Relaxed surfaces of ZrTi5N6 (C2/m)

Miller indices refer to the conventional cell with roughly a = 5.3 Å, b = 9.2 Å, c = 5.3 Å, beta = 109.5°. A slab's termination, or an adsorbate's site, needn't be the most stable one. Unless it was free, the lattice is the bulk crystal's, which may come from another functional.

A (131) slab (30 N, 25 Ti and 5 Zr atoms), relaxed in r2SCAN:
60
Lattice="6.8025 0 0 -2.7097 8.1566 0 0 0 23.7141" pbc="T T F"
N 2.039 0.743 7.504
N 6.123 2.041 7.478
N 3.419 3.402 7.538
N 0.711 4.7 7.509
N 4.722 6.093 7.508
N 2.12 7.502 7.513
Zr 0.022 6.798 7.554
Ti 6.762 0.023 7.69
Ti 4.076 1.421 7.699
Ti 1.392 2.73 7.703
Ti 5.445 4.042 7.698
Ti 2.787 5.389 7.691
Ti 2.069 0.664 9.709
N 4.042 1.344 9.72
Zr -0.664 2.038 9.734
N 1.425 2.74 9.723
Ti 3.402 3.389 9.706
N -1.36 4.132 9.721
Ti 0.692 4.779 9.699
N 2.744 5.436 9.656
Ti -2.008 6.127 9.694
N 0.017 6.796 9.696
Ti 2.041 7.475 9.693
N -2.69 8.102 9.71
N 2.052 0.676 11.786
Ti 0 6.787 11.819
N 2.044 7.527 11.844
Ti 4.094 1.357 11.857
N -0.666 2.039 11.928
Ti 1.376 2.72 11.863
N 3.435 3.344 11.87
Ti -1.324 4.084 11.895
N 0.645 4.74 11.858
Zr 2.739 5.436 11.857
N -1.968 6.131 11.856
Ti -2.7 8.151 11.851
Zr 2.05 0.676 13.98
N 4.146 1.371 13.994
Ti 6.119 2.05 14.005
N 1.366 2.769 14.004
Ti 3.438 3.397 14.021
N -1.341 4.075 14.018
Ti 0.685 4.744 14.02
Ti -2.016 6.092 14.015
N 0.036 6.739 13.994
Ti 2.077 7.482 14.008
N 4.053 8.131 13.992
N 2.735 5.435 14.058
Ti 4.112 1.293 16.015
Ti 1.427 2.691 16.024
Ti 2.692 5.482 16.023
Ti 0.034 6.829 16.016
Ti 4.086 8.141 16.011
N 2.065 0.674 16.236
N -0.653 1.971 16.21
N 3.359 3.37 16.201
Zr -1.346 4.073 16.16
N 0.756 4.779 16.207
N -2.035 6.171 16.205
N 2.06 7.47 16.176

A (10-1) slab (30 N, 25 Ti and 5 Zr atoms), relaxed in r2SCAN:
60
Lattice="6.083 0 0 0 9.1347 0 0 0 23.7058" pbc="T T F"
N 3.055 0 7.469
N 6.07 0 7.542
N 0.036 2.998 7.509
N 2.993 3.003 7.515
N 0.036 6.137 7.509
N 2.993 6.132 7.515
Zr 4.556 4.567 7.562
Ti 1.505 1.531 7.697
Ti 4.573 1.485 7.694
Ti 1.518 4.567 7.691
Ti 1.505 7.603 7.697
Ti 4.573 7.649 7.694
Zr 3.034 0 9.724
Ti 6.081 0 9.714
N 1.477 1.567 9.714
N 4.596 1.559 9.716
Ti 3.046 3.041 9.696
Ti 6.069 3.026 9.698
N 1.519 4.567 9.652
N 4.554 4.567 9.7
Ti 3.046 6.094 9.696
Ti 6.069 6.109 9.698
N 1.477 7.568 9.714
N 4.596 7.575 9.716
N 6.082 0 11.792
N 3.031 0 11.914
Ti 1.515 1.534 11.853
Ti 4.556 1.56 11.853
N 3.079 3.013 11.851
N 6.034 3.013 11.854
Zr 1.515 4.567 11.853
Ti 4.556 4.567 11.853
N 3.079 6.122 11.851
N 6.034 6.122 11.854
Ti 1.515 7.601 11.853
Ti 4.556 7.575 11.853
Ti 3.032 0 13.991
Zr 6.079 0 13.981
N 1.553 1.567 13.992
N 4.517 1.559 13.99
Ti 3.044 3.026 14.008
Ti 6.067 3.041 14.01
N 4.559 4.567 14.006
Ti 3.044 6.109 14.008
Ti 6.067 6.094 14.01
N 1.553 7.568 13.992
N 4.517 7.575 13.99
N 1.511 4.567 14.054
Ti 1.525 1.531 16.009
Ti 4.54 1.485 16.011
Ti 1.512 4.567 16.015
Ti 1.525 7.603 16.009
Ti 4.54 7.649 16.011
Zr 4.557 4.567 16.144
N 3.043 0 16.163
N 6.058 0 16.236
N 0.037 3.003 16.19
N 2.993 2.998 16.197
N 0.037 6.132 16.19
N 2.993 6.137 16.197
